Relaxed structures from a DFT study of an O vacancy in amorphous InGaZnO4

They can include metastable forms and reference structures, such as a clean host or a free molecule. Learned potentials proposed many of the starting structures, and made any amorphous part.

A periodic cell (Ga24In24O95Zn24, charge +2), relaxed in r2SCAN:
167
Lattice="12.8387 0 0 0 12.8387 0 0 0 12.8387" pbc="T T T"
O 9.458 2.802 0.015
O 2.438 6.097 0.187
O 12.645 9.38 0.211
In 12.68 12.632 0.193
O 6.673 3.764 0.34
In 6.559 12.244 0.355
O 9.79 6.534 0.513
O 7.081 10.001 0.523
In 8.495 8.229 0.638
O 9.944 9.705 0.553
Zn 3.026 10.659 0.592
Zn 11.363 2.793 0.65
In 0.832 7.67 0.71
Zn 9.387 11.556 0.798
In 1.638 2.414 0.896
Ga 5.239 2.772 0.886
O 2.821 8.623 0.921
O 5.418 0.993 1.153
O 5.028 6.22 1.217
O 1.507 11.704 1.383
Zn 8.391 3.611 1.506
O 4.748 11.147 1.527
O 11.185 11.955 1.546
O 12.622 1.552 1.606
Ga 3.459 5.238 1.593
Zn 11.589 10.023 1.751
O 7.99 12.316 1.922
O 10.505 4.03 2.117
Zn 10.853 6.006 2.061
O 1.971 4.068 2.175
O 12.75 6.676 2.336
Zn 4.245 12.812 2.323
O 2.657 1.253 2.454
O 4.614 3.672 2.466
In 6.251 9.922 2.501
O 7.646 8.206 2.582
Ga 3.19 8.255 2.719
O 7.553 2.354 2.84
Zn 6.163 6.73 2.787
O 7.593 5.197 2.864
Zn 11.68 0.412 2.971
O 2.877 6.414 3.035
Ga 1.701 12.516 3.014
Ga 8.333 0.748 3.206
O 4.921 8.434 3.283
O 1.78 9.048 3.549
O 10.15 1.415 3.643
In 0.78 5.22 3.65
O 11.323 9.334 3.55
In 3.053 2.855 3.726
O 10.071 6.675 3.71
Zn 9.31 8.43 3.697
Ga 10.648 3.227 3.763
In 6.309 3.745 3.78
Zn 0.015 8.169 3.806
O 3.199 11.975 4.055
O 0.291 12.692 4.109
Ga 8.701 5.659 4.288
O 12.363 3.641 4.356
O 5.436 5.642 4.465
O 6.224 10.533 4.485
Ga 3.623 5.881 4.69
O 8.291 12.676 4.786
O 9.344 3.986 4.88
O 2.466 4.47 4.906
Zn 2.268 10.335 4.873
O 4.383 2.004 5.041
O 0.227 6.721 5.052
O 8.955 9.511 5.217
Zn 5.165 9.062 5.252
Zn 4.245 0.074 5.471
In 10.937 10.032 5.55
Zn 9.837 0.661 5.703
Ga 7.283 11.431 5.681
O 6.67 3.62 5.816
O 3.928 7.284 5.78
O 8.03 6.388 5.867
O 10.97 12.019 5.938
O 0.715 10.34 6.073
O 3.649 9.902 6.246
In 0.122 12.361 6.237
Ga 8.4 3.254 6.311
In 12.587 3.156 6.393
O 5.932 12.631 6.429
O 10.763 2.276 6.538
In 6.006 6.294 6.578
O 0.773 1.416 6.698
In 4.814 3.059 6.812
Ga 12.68 6.525 6.79
Zn 8.158 8.73 6.767
O 6.142 8.436 6.892
O 8.463 1.502 7.03
O 0.682 4.82 7.135
O 2.951 12.661 7.075
O 11.485 8.881 7.191
O 4.438 5.021 7.424
Zn 9.264 6.021 7.395
In 2.995 8.096 7.354
O 7.757 10.729 7.391
Ga 6.872 0.783 7.67
O 11.195 5.936 7.744
O 0.975 7.699 7.708
Ga 3.385 11.03 7.682
Ga 2.093 1.208 7.949
O 3.022 2.746 7.873
O 8.739 4.18 7.89
Ga 0.258 9.687 7.878
O 6.08 2.329 8.264
O 8.918 7.728 8.287
Zn 6.202 9.87 8.287
O 12.692 11.5 8.287
In 2.329 4.662 8.354
In 10.042 2.166 8.498
O 2.32 9.767 8.602
O 6.434 6.179 8.77
Zn 10.595 8.612 8.949
O 3.087 6.636 8.953
O 4.701 10.949 8.964
O 11.957 3.121 9.086
Ga 11.753 4.968 9.223
O 7.109 0.013 9.309
In 7.113 3.863 9.336
O 10.217 0.285 9.482
Ga 4.747 5.809 9.473
O 1.36 0.757 9.571
Ga 11.511 11.797 9.628
O 0.569 5.738 9.717
Ga 1.077 7.537 9.669
O 12.668 8.942 9.712
In 8.384 11.331 9.726
O 10.215 10.417 9.794
O 7.181 9.497 10.043
O 8.746 2.621 10.12
In 7.918 7.344 10.087
Zn 5.364 12.593 10.056
O 5.095 4.028 10.151
Zn 3.489 9.948 10.297
O 2.16 3.674 10.354
O 4.001 1.053 10.58
In 0.212 2.194 10.7
O 10.67 5.129 10.69
Ga 3.814 2.914 10.868
O 7.758 5.259 10.885
O 10.017 7.969 10.876
Ga 2.455 0.095 10.958
O 4.585 6.337 11.25
O 1.968 8.162 11.174
Zn 0.753 9.934 11.326
O 12.206 11.391 11.325
In 9.495 1.148 11.446
Zn 9.209 4.101 11.447
O 2.442 11.161 11.458
O 5.731 11.453 11.527
O 4.495 9.05 11.636
In 1.179 5.109 11.682
Ga 6.232 9.598 11.714
Zn 10.884 9.69 11.66
O 11.535 1.266 11.836
Ga 10.808 6.596 11.81
O 8.529 12.239 11.926
O 7.074 7.649 12.044
O 1.462 1.002 12.189
O 12.573 6.537 12.219
Ga 3.519 7.561 12.164
In 6.21 5.64 12.365
O 0.209 3.483 12.454
O 3.661 3.139 12.745

A periodic cell (Ga24In24O95Zn24, charge +2), relaxed in HSE06:
167
Lattice="12.8387 0 0 0 12.8387 0 0 0 12.8387" pbc="T T T"
O 2.486 6.08 0.146
O 12.673 9.384 0.234
In 12.676 12.652 0.223
O 6.682 3.783 0.33
In 6.592 12.224 0.379
O 9.876 6.62 0.503
Zn 11.38 2.808 0.645
O 9.951 9.763 0.589
O 7.084 10.005 0.571
Zn 3.009 10.579 0.635
In 8.549 8.268 0.735
Ga 5.247 2.771 0.837
In 0.839 7.675 0.754
In 1.644 2.4 0.867
Zn 9.436 11.624 0.9
O 2.787 8.553 1.009
O 5.463 0.993 1.081
O 5.019 6.227 1.216
O 1.513 11.692 1.389
Zn 8.401 3.577 1.496
O 4.772 11.181 1.454
O 12.644 1.567 1.618
Ga 3.458 5.25 1.633
O 11.237 11.964 1.603
Zn 11.63 10.035 1.787
Zn 10.871 5.972 2.046
O 7.987 12.338 1.96
O 1.992 4.039 2.106
O 10.49 4.011 2.107
Zn 4.241 12.835 2.238
O 12.76 6.649 2.32
O 2.672 1.221 2.418
O 4.63 3.654 2.429
In 6.201 9.915 2.503
O 7.638 8.218 2.614
Zn 6.116 6.77 2.812
O 7.55 2.37 2.868
O 7.601 5.22 2.853
Ga 3.124 8.138 2.869
Zn 11.714 0.442 3.01
Ga 1.718 12.489 3.026
O 2.852 6.309 3.086
Ga 8.313 0.757 3.25
O 4.884 8.444 3.25
O 1.716 9.062 3.546
O 10.14 1.409 3.649
In 0.818 5.213 3.612
O 11.336 9.336 3.585
In 3.062 2.824 3.663
In 6.302 3.807 3.732
O 10.088 6.664 3.664
Zn 9.332 8.411 3.71
Ga 10.646 3.213 3.751
Zn 12.834 8.132 3.859
O 3.198 11.939 4.053
O 0.335 12.744 4.135
O 12.363 3.633 4.293
Ga 8.737 5.649 4.256
O 5.401 5.716 4.413
O 6.17 10.492 4.468
O 2.348 4.34 4.84
O 8.272 12.651 4.807
O 9.358 3.979 4.864
Zn 2.289 10.286 4.913
O 4.38 1.972 4.985
Ga 3.597 5.725 4.97
O 0.159 6.647 5.058
Zn 5.113 8.98 5.238
O 8.983 9.423 5.245
Zn 4.214 0.048 5.47
O 3.456 7.448 5.497
In 10.899 10.041 5.575
Zn 9.834 0.658 5.714
Ga 7.182 11.432 5.657
O 6.674 3.736 5.784
O 8.113 6.385 5.846
O 10.99 12.026 5.878
O 0.773 10.405 6.146
In 12.665 3.118 6.279
Ga 8.388 3.291 6.287
O 3.697 9.922 6.292
In 0.111 12.383 6.256
O 5.933 12.702 6.399
O 10.853 2.248 6.538
In 6.114 6.1 6.493
O 0.854 1.409 6.689
In 4.804 3.021 6.722
O 4.221 5.025 6.74
Zn 8.047 8.661 6.726
Ga 12.756 6.457 6.813
O 5.992 8.218 6.871
O 8.481 1.551 6.992
O 0.692 4.744 7.165
O 3.045 12.672 7.174
In 3.006 8.053 7.336
O 11.487 9.003 7.26
O 7.563 10.577 7.263
Zn 9.332 6.037 7.395
Ga 6.903 0.804 7.644
Ga 3.375 11.002 7.727
O 11.246 5.963 7.766
O 0.983 7.649 7.778
O 3.11 2.744 7.931
O 8.794 4.184 7.856
Ga 0.274 9.759 7.922
Ga 2.14 1.221 7.972
O 6.109 2.381 8.171
In 2.354 4.631 8.345
O 8.872 7.711 8.31
Zn 6.153 9.762 8.287
O 12.619 11.548 8.325
In 10.066 2.26 8.464
O 6.362 5.85 8.604
O 2.269 9.74 8.571
O 3.271 6.483 8.824
Zn 10.486 8.774 8.919
O 4.654 10.823 9.046
O 11.928 3.165 9.178
Ga 11.783 4.999 9.243
O 7.08 12.812 9.245
In 7.107 3.879 9.291
O 10.312 0.474 9.525
O 1.358 0.794 9.573
Ga 4.813 5.824 9.6
Ga 11.405 11.85 9.636
O 0.612 5.753 9.726
Ga 0.96 7.581 9.725
O 12.65 9.025 9.772
O 10.034 10.541 9.843
Zn 5.323 12.513 10.008
O 8.725 2.691 10.091
O 5.042 4.013 10.127
O 7.12 9.342 10.065
In 8.133 11.319 10.145
In 8.059 7.365 10.188
O 2.155 3.659 10.342
Zn 3.385 9.81 10.342
O 3.993 0.982 10.568
In 0.187 2.19 10.71
O 10.662 5.25 10.676
Ga 3.793 2.86 10.832
Ga 2.417 0.074 10.946
O 7.724 5.337 10.858
O 10.054 8.052 10.882
O 2.113 8.175 11.051
O 4.746 6.5 11.276
In 9.538 1.247 11.416
Zn 9.216 4.178 11.39
Zn 0.7 10.008 11.354
O 2.403 11.149 11.445
O 6.151 11.415 11.386
O 12.111 11.429 11.35
In 1.219 5.104 11.672
Zn 10.842 9.788 11.678
Ga 10.883 6.688 11.807
O 4.46 9.163 11.846
Ga 6.24 9.485 11.789
O 11.548 1.306 11.913
O 8.616 12.361 12.03
O 12.67 6.636 12.126
O 7.157 7.66 12.144
O 1.447 0.986 12.184
Ga 3.545 7.572 12.247
O 0.228 3.506 12.438
In 6.273 5.68 12.444
O 3.674 3.063 12.696
O 9.47 2.887 12.8

A periodic cell (Ga24In24O95Zn24), relaxed in r2SCAN:
167
Lattice="12.8387 0 0 0 12.8387 0 0 0 12.8387" pbc="T T T"
O 12.631 9.376 0.133
In 6.247 12.312 0.136
In 12.594 12.607 0.119
O 2.461 6.108 0.151
O 9.853 6.47 0.43
O 7.072 10.083 0.445
O 6.62 3.709 0.468
O 9.914 9.655 0.486
Zn 11.302 2.753 0.558
Zn 2.974 10.637 0.555
In 0.829 7.689 0.706
In 8.569 8.116 0.72
Zn 9.189 11.475 0.702
In 1.571 2.378 0.868
Ga 5.144 2.74 0.957
O 2.763 8.604 0.981
O 4.983 6.213 1.089
O 1.416 11.675 1.344
O 5.376 1.021 1.417
O 4.687 11.198 1.444
O 11.061 11.935 1.445
O 12.528 1.519 1.538
Zn 8.372 3.556 1.466
Ga 3.413 5.268 1.633
Zn 11.552 10.033 1.671
O 7.819 12.33 1.798
Zn 10.899 5.939 1.986
O 10.447 3.984 2.057
O 1.882 4.077 2.12
O 12.738 6.695 2.308
In 6.253 10.04 2.426
O 2.53 1.248 2.457
O 4.52 3.734 2.486
Zn 4.204 12.784 2.456
O 7.647 8.295 2.579
Zn 6.083 6.798 2.693
O 7.579 5.27 2.804
Ga 3.135 8.216 2.83
Zn 11.585 0.352 2.888
O 7.556 2.399 2.905
Ga 1.614 12.482 2.975
Ga 8.2 0.702 3.139
O 2.836 6.382 3.07
O 4.919 8.504 3.129
O 1.73 9.142 3.521
O 11.321 9.367 3.487
O 10.069 1.354 3.59
In 0.75 5.261 3.641
O 10.065 6.703 3.552
In 2.937 2.872 3.689
Ga 10.603 3.155 3.695
In 6.268 3.859 3.69
Zn 9.326 8.462 3.712
Zn 0.015 8.197 3.781
O 3.137 11.985 4.027
O 0.197 12.691 4.061
Ga 8.757 5.651 4.188
O 12.302 3.637 4.28
O 5.372 5.782 4.339
O 6.164 10.577 4.434
O 8.188 12.649 4.75
O 9.333 3.966 4.811
O 2.303 4.448 4.88
Ga 3.571 5.856 4.943
O 4.316 2.013 4.969
O 0.066 6.738 5.035
Zn 2.311 10.295 4.954
Zn 5.12 9.02 5.13
O 9.074 9.466 5.284
O 3.467 7.611 5.446
Zn 4.151 0.101 5.464
In 11.053 10.028 5.524
Zn 9.746 0.639 5.647
Ga 7.108 11.489 5.707
O 6.639 3.796 5.765
O 8.185 6.353 5.798
O 10.914 12.019 5.933
O 0.642 10.385 5.994
In 0.07 12.425 6.203
In 12.534 3.214 6.319
Ga 8.361 3.292 6.256
O 3.789 10.122 6.289
In 6.161 6.125 6.405
O 5.847 12.727 6.448
O 10.725 2.253 6.477
O 0.755 1.484 6.641
O 6.16 8.223 6.566
In 4.736 3.137 6.671
O 4.203 5.164 6.702
Zn 8.058 8.719 6.704
Ga 12.572 6.822 6.801
O 8.353 1.542 6.98
O 11.631 8.735 7.1
O 2.915 12.743 7.057
O 0.482 4.874 7.237
Zn 9.278 6.03 7.396
In 3.186 8.229 7.359
O 7.509 10.646 7.394
Ga 6.761 0.864 7.729
O 1.111 7.756 7.675
O 3.013 2.826 7.835
O 8.718 4.192 7.845
Ga 3.47 11.186 7.79
Ga 2.067 1.286 7.916
O 11.164 6.14 7.854
Ga 0.391 9.726 7.863
O 5.959 2.458 8.189
O 12.635 11.504 8.209
In 2.249 4.675 8.336
O 8.85 7.749 8.281
In 9.991 2.195 8.434
Zn 6.04 9.748 8.377
O 2.251 9.953 8.514
O 6.264 5.92 8.601
O 3.013 6.496 8.869
O 4.647 8.493 8.921
Zn 10.668 8.546 8.85
O 11.924 3.109 9.043
Ga 11.84 4.974 9.121
O 4.673 11.195 9.185
O 7.069 0.049 9.334
In 6.995 3.925 9.327
O 10.171 0.284 9.362
Ga 4.784 6.689 9.398
O 1.327 0.771 9.511
Ga 11.444 11.786 9.536
Ga 1.196 7.526 9.607
O 10.193 10.362 9.614
In 8.358 11.312 9.643
O 0.6 5.753 9.745
O 12.729 8.915 9.672
O 8.691 2.629 10.052
In 8.103 7.357 10.169
O 7.18 9.509 10.155
Zn 3.551 9.791 10.252
O 2.195 3.644 10.358
Zn 5.472 12.597 10.438
O 3.948 1.043 10.565
O 10.726 5.113 10.618
In 0.181 2.183 10.658
O 5.329 3.889 10.663
O 7.796 5.312 10.828
O 10.116 7.95 10.818
Ga 2.418 0.059 10.896
Ga 3.84 2.882 10.937
O 2.129 8.215 11.078
O 4.671 6.564 11.202
Zn 0.762 9.939 11.244
O 12.135 11.362 11.238
Zn 9.247 4.092 11.332
In 9.42 1.115 11.352
O 2.428 11.126 11.405
Zn 10.863 9.717 11.587
O 11.472 1.256 11.749
In 1.23 5.075 11.674
Ga 10.896 6.559 11.746
O 8.664 12.099 11.725
Ga 6.325 9.262 11.816
O 4.525 9.247 11.911
O 1.395 0.954 12.136
O 7.152 7.566 12.099
In 6.076 5.386 12.199
O 12.635 6.52 12.214
Ga 3.575 7.621 12.293
O 0.171 3.471 12.405
O 9.403 2.786 12.761
O 3.57 3.057 12.811

A periodic cell (Ga24In24O95Zn24), relaxed in HSE06:
167
Lattice="12.8387 0 0 0 12.8387 0 0 0 12.8387" pbc="T T T"
O 2.466 6.102 0.13
O 12.638 9.354 0.14
In 12.595 12.615 0.134
In 6.234 12.323 0.162
O 9.879 6.49 0.407
O 6.607 3.705 0.467
O 9.905 9.667 0.5
O 7.056 10.102 0.461
Zn 11.314 2.769 0.565
Zn 2.952 10.637 0.573
In 0.831 7.67 0.707
In 8.588 8.113 0.713
Zn 9.194 11.493 0.714
In 1.57 2.38 0.874
Ga 5.14 2.734 0.968
O 2.753 8.586 0.97
O 4.986 6.182 1.065
O 5.364 1.021 1.437
Zn 8.368 3.543 1.441
O 1.405 11.69 1.363
O 12.535 1.525 1.544
O 4.67 11.193 1.453
O 11.077 11.933 1.451
Ga 3.41 5.264 1.621
Zn 11.555 10.035 1.678
O 7.831 12.374 1.78
Zn 10.893 5.936 1.976
O 10.458 3.977 2.065
O 1.888 4.078 2.116
O 12.751 6.685 2.316
In 6.224 10.008 2.411
O 2.517 1.266 2.471
O 4.524 3.727 2.492
O 7.649 8.284 2.548
Zn 4.189 12.778 2.463
Zn 6.081 6.774 2.675
O 7.585 5.262 2.815
Ga 3.133 8.201 2.818
Zn 11.584 0.358 2.887
O 7.559 2.404 2.897
Ga 1.602 12.509 2.988
Ga 8.199 0.711 3.141
O 2.839 6.374 3.056
O 4.914 8.482 3.112
O 10.057 6.683 3.547
O 1.744 9.134 3.523
O 11.339 9.361 3.498
O 10.069 1.354 3.597
In 0.745 5.261 3.648
In 2.941 2.89 3.684
Ga 10.604 3.151 3.7
In 6.275 3.86 3.677
Zn 9.303 8.43 3.714
Zn 0.032 8.188 3.781
O 3.117 12.004 4.036
O 0.187 12.699 4.073
Ga 8.765 5.624 4.196
O 12.302 3.64 4.285
O 5.367 5.765 4.321
O 6.156 10.563 4.4
O 8.178 12.641 4.739
O 9.338 3.942 4.821
O 2.284 4.457 4.867
Ga 3.573 5.85 4.937
O 4.276 2.025 4.986
Zn 2.308 10.301 4.955
O 0.059 6.734 5.056
Zn 5.121 9.003 5.122
O 9.088 9.413 5.292
O 3.453 7.6 5.443
Zn 4.121 0.123 5.486
In 11.025 10.041 5.498
Zn 9.737 0.631 5.649
O 6.632 3.77 5.74
Ga 7.07 11.491 5.681
O 8.188 6.303 5.805
O 10.91 12.009 5.93
O 0.652 10.406 6.015
In 0.051 12.424 6.208
In 12.553 3.171 6.295
Ga 8.344 3.295 6.261
O 3.786 10.111 6.294
In 6.16 6.093 6.382
O 5.847 12.75 6.426
O 10.756 2.222 6.499
O 6.157 8.163 6.516
O 0.775 1.455 6.643
In 4.737 3.13 6.674
O 4.208 5.14 6.666
Zn 8.021 8.722 6.711
Ga 12.485 6.988 6.781
O 8.363 1.543 6.973
O 11.622 8.774 7.089
O 2.938 12.742 7.098
In 3.189 8.219 7.347
O 7.457 10.625 7.335
O 0.438 4.732 7.376
Zn 9.277 6.027 7.414
Ga 6.773 0.859 7.714
O 1.104 7.771 7.665
O 8.715 4.182 7.844
O 11.18 6.16 7.817
Ga 3.472 11.171 7.793
Ga 2.074 1.286 7.932
O 3.031 2.818 7.851
Ga 0.407 9.765 7.876
O 5.983 2.458 8.167
O 12.624 11.523 8.222
O 8.841 7.747 8.305
In 9.994 2.195 8.435
In 2.259 4.655 8.359
Zn 6.039 9.803 8.421
O 2.256 9.947 8.517
O 6.23 5.867 8.564
O 3.026 6.488 8.822
O 4.661 8.489 8.891
Zn 10.651 8.583 8.86
Ga 11.915 4.958 9.036
O 11.871 3.084 9.129
O 4.66 11.192 9.198
O 7.063 0.019 9.307
In 6.989 3.926 9.319
O 10.182 0.305 9.389
Ga 4.791 6.688 9.369
O 1.333 0.792 9.532
Ga 1.196 7.539 9.586
O 10.18 10.389 9.621
Ga 11.44 11.797 9.555
O 12.732 8.932 9.659
In 8.368 11.347 9.74
O 0.615 5.781 9.764
O 8.684 2.633 10.041
In 8.136 7.376 10.199
O 7.189 9.551 10.176
Zn 3.553 9.785 10.257
O 2.219 3.665 10.368
Zn 5.475 12.606 10.447
O 10.741 5.168 10.535
O 3.944 1.044 10.589
In 0.161 2.169 10.677
O 5.344 3.862 10.67
O 7.784 5.334 10.812
O 10.133 7.976 10.832
Ga 2.414 0.067 10.913
Ga 3.841 2.88 10.95
O 2.14 8.215 11.05
O 4.686 6.561 11.176
Zn 0.767 9.94 11.248
Zn 9.285 4.127 11.257
O 12.137 11.364 11.252
In 9.439 1.16 11.36
O 2.426 11.132 11.415
Zn 10.881 9.724 11.615
In 1.228 5.073 11.666
Ga 10.92 6.56 11.715
O 8.701 12.149 11.74
O 11.476 1.248 11.782
Ga 6.33 9.278 11.829
O 4.533 9.223 11.903
O 7.179 7.596 12.094
O 1.39 0.954 12.152
In 6.061 5.357 12.173
O 12.638 6.495 12.24
Ga 3.574 7.608 12.267
O 0.19 3.466 12.4
O 9.428 2.844 12.724
O 3.572 3.051 12.82

A periodic cell (Ga24In24O95Zn24), relaxed in r2SCAN:
167
Lattice="12.8387 0 0 0 12.8387 0 0 0 12.8387" pbc="T T T"
O 2.413 6.08 0.14
O 12.624 9.348 0.138
In 12.68 12.611 0.169
In 6.58 12.23 0.327
O 6.663 3.757 0.423
O 9.822 6.55 0.495
O 7.101 10.004 0.528
Zn 3.087 10.564 0.466
Zn 11.381 2.795 0.645
O 9.919 9.717 0.583
In 0.812 7.643 0.697
In 8.486 8.205 0.675
In 1.635 2.389 0.844
Ga 5.194 2.761 0.842
Zn 9.398 11.58 0.87
O 2.74 8.562 0.971
O 5.433 0.984 1.084
O 4.957 6.188 1.082
O 1.538 11.654 1.299
O 4.785 11.19 1.4
Zn 8.392 3.601 1.511
O 12.634 1.529 1.598
Ga 3.403 5.235 1.608
O 11.216 11.937 1.553
Zn 11.617 10.002 1.712
Zn 10.883 5.952 2.016
O 7.968 12.31 1.963
O 1.914 4.045 2.138
O 10.564 3.99 2.145
Zn 4.23 12.813 2.245
O 12.746 6.667 2.324
O 2.647 1.219 2.408
O 4.562 3.653 2.435
In 6.234 9.955 2.474
O 7.631 8.211 2.602
Zn 6.096 6.765 2.661
O 7.642 5.197 2.785
Ga 3.108 8.182 2.822
O 7.55 2.351 2.883
Ga 1.717 12.443 2.944
Zn 11.699 0.407 2.977
O 2.827 6.346 3.051
O 4.883 8.47 3.141
Ga 8.304 0.736 3.264
O 1.697 9.116 3.499
O 11.331 9.343 3.502
O 10.106 6.692 3.623
O 10.156 1.391 3.659
In 2.968 2.847 3.683
In 6.279 3.824 3.677
In 0.773 5.245 3.662
Zn 9.308 8.427 3.715
Ga 10.716 3.192 3.807
Zn 0.005 8.158 3.772
O 3.215 11.93 3.981
O 0.33 12.656 4.066
Ga 8.773 5.631 4.191
O 5.415 5.762 4.277
O 12.388 3.669 4.421
O 6.158 10.553 4.443
O 9.36 3.963 4.832
O 8.274 12.645 4.837
O 2.337 4.429 4.882
Ga 3.624 5.816 4.909
Zn 2.248 10.296 4.907
O 4.337 2.005 4.971
O 0.091 6.743 5.089
Zn 5.097 8.991 5.146
O 9.079 9.476 5.26
Zn 4.191 0.072 5.407
O 3.457 7.557 5.414
In 11.033 10.114 5.471
Zn 9.841 0.732 5.719
O 6.665 3.787 5.745
Ga 7.139 11.455 5.698
O 8.204 6.343 5.801
O 10.993 12.094 5.848
O 0.585 10.375 6.018
O 3.694 10.02 6.229
In 0.133 12.464 6.219
Ga 8.376 3.343 6.274
In 6.185 6.107 6.402
O 5.891 12.755 6.391
In 12.697 3.375 6.526
O 10.867 2.34 6.559
O 4.275 5.141 6.629
O 6.18 8.201 6.568
O 0.812 1.503 6.658
In 4.763 3.119 6.687
Ga 12.337 7.126 6.735
Zn 8.099 8.728 6.722
O 8.448 1.591 6.964
O 2.886 12.698 6.983
O 11.48 8.787 7.121
In 3.074 8.128 7.317
O 7.456 10.582 7.332
Zn 9.334 6.026 7.381
Ga 6.854 0.873 7.639
O 11.301 5.834 7.599
O 0.992 7.76 7.668
Ga 3.374 11.108 7.681
Ga 2.131 1.274 7.907
O 8.725 4.222 7.872
Ga 0.331 9.78 7.901
O 3.17 2.757 7.991
O 6.051 2.45 8.15
In 1.984 4.54 8.153
O 12.502 11.507 8.229
O 8.944 7.711 8.299
Zn 5.995 9.612 8.268
In 10.008 2.277 8.462
O 2.167 9.931 8.496
O 6.226 5.905 8.602
O 2.896 6.336 8.756
O 4.526 8.392 8.87
Zn 10.549 8.746 8.982
O 4.628 11.088 8.993
O 11.86 3.186 9.214
Ga 11.675 5.021 9.233
O 7.115 0.102 9.264
In 6.983 3.929 9.34
Ga 4.655 6.571 9.336
O 10.265 0.455 9.489
O 1.345 0.748 9.495
Ga 1.084 7.506 9.578
Ga 11.371 11.845 9.604
O 0.484 5.739 9.683
O 12.616 8.924 9.664
O 10.024 10.517 9.779
O 7.129 9.345 10.043
In 8.087 11.299 10.018
Zn 5.337 12.621 10.002
O 8.693 2.702 10.102
In 8.031 7.364 10.17
Zn 3.542 9.749 10.178
O 2.11 3.595 10.342
O 3.969 1.004 10.601
O 5.311 3.86 10.647
O 10.507 5.322 10.589
In 0.208 2.172 10.686
O 7.728 5.348 10.836
Ga 2.415 0.029 10.877
Ga 3.799 2.884 10.861
O 10.023 8.078 10.925
O 2.04 8.169 11.033
O 4.543 6.485 11.151
Zn 0.75 9.926 11.244
O 2.432 11.092 11.346
O 6.127 11.413 11.331
O 12.138 11.374 11.277
In 9.506 1.237 11.401
Zn 9.167 4.171 11.41
In 1.211 5.075 11.614
Zn 10.86 9.781 11.69
Ga 10.835 6.675 11.804
Ga 6.228 9.464 11.76
O 11.532 1.27 11.878
O 4.424 9.21 11.899
O 8.602 12.327 12.003
O 1.439 0.95 12.13
O 7.042 7.628 12.094
In 6.04 5.446 12.181
O 12.59 6.508 12.18
Ga 3.519 7.585 12.25
O 0.193 3.488 12.436
O 9.472 2.896 12.821
O 3.577 3.082 12.76
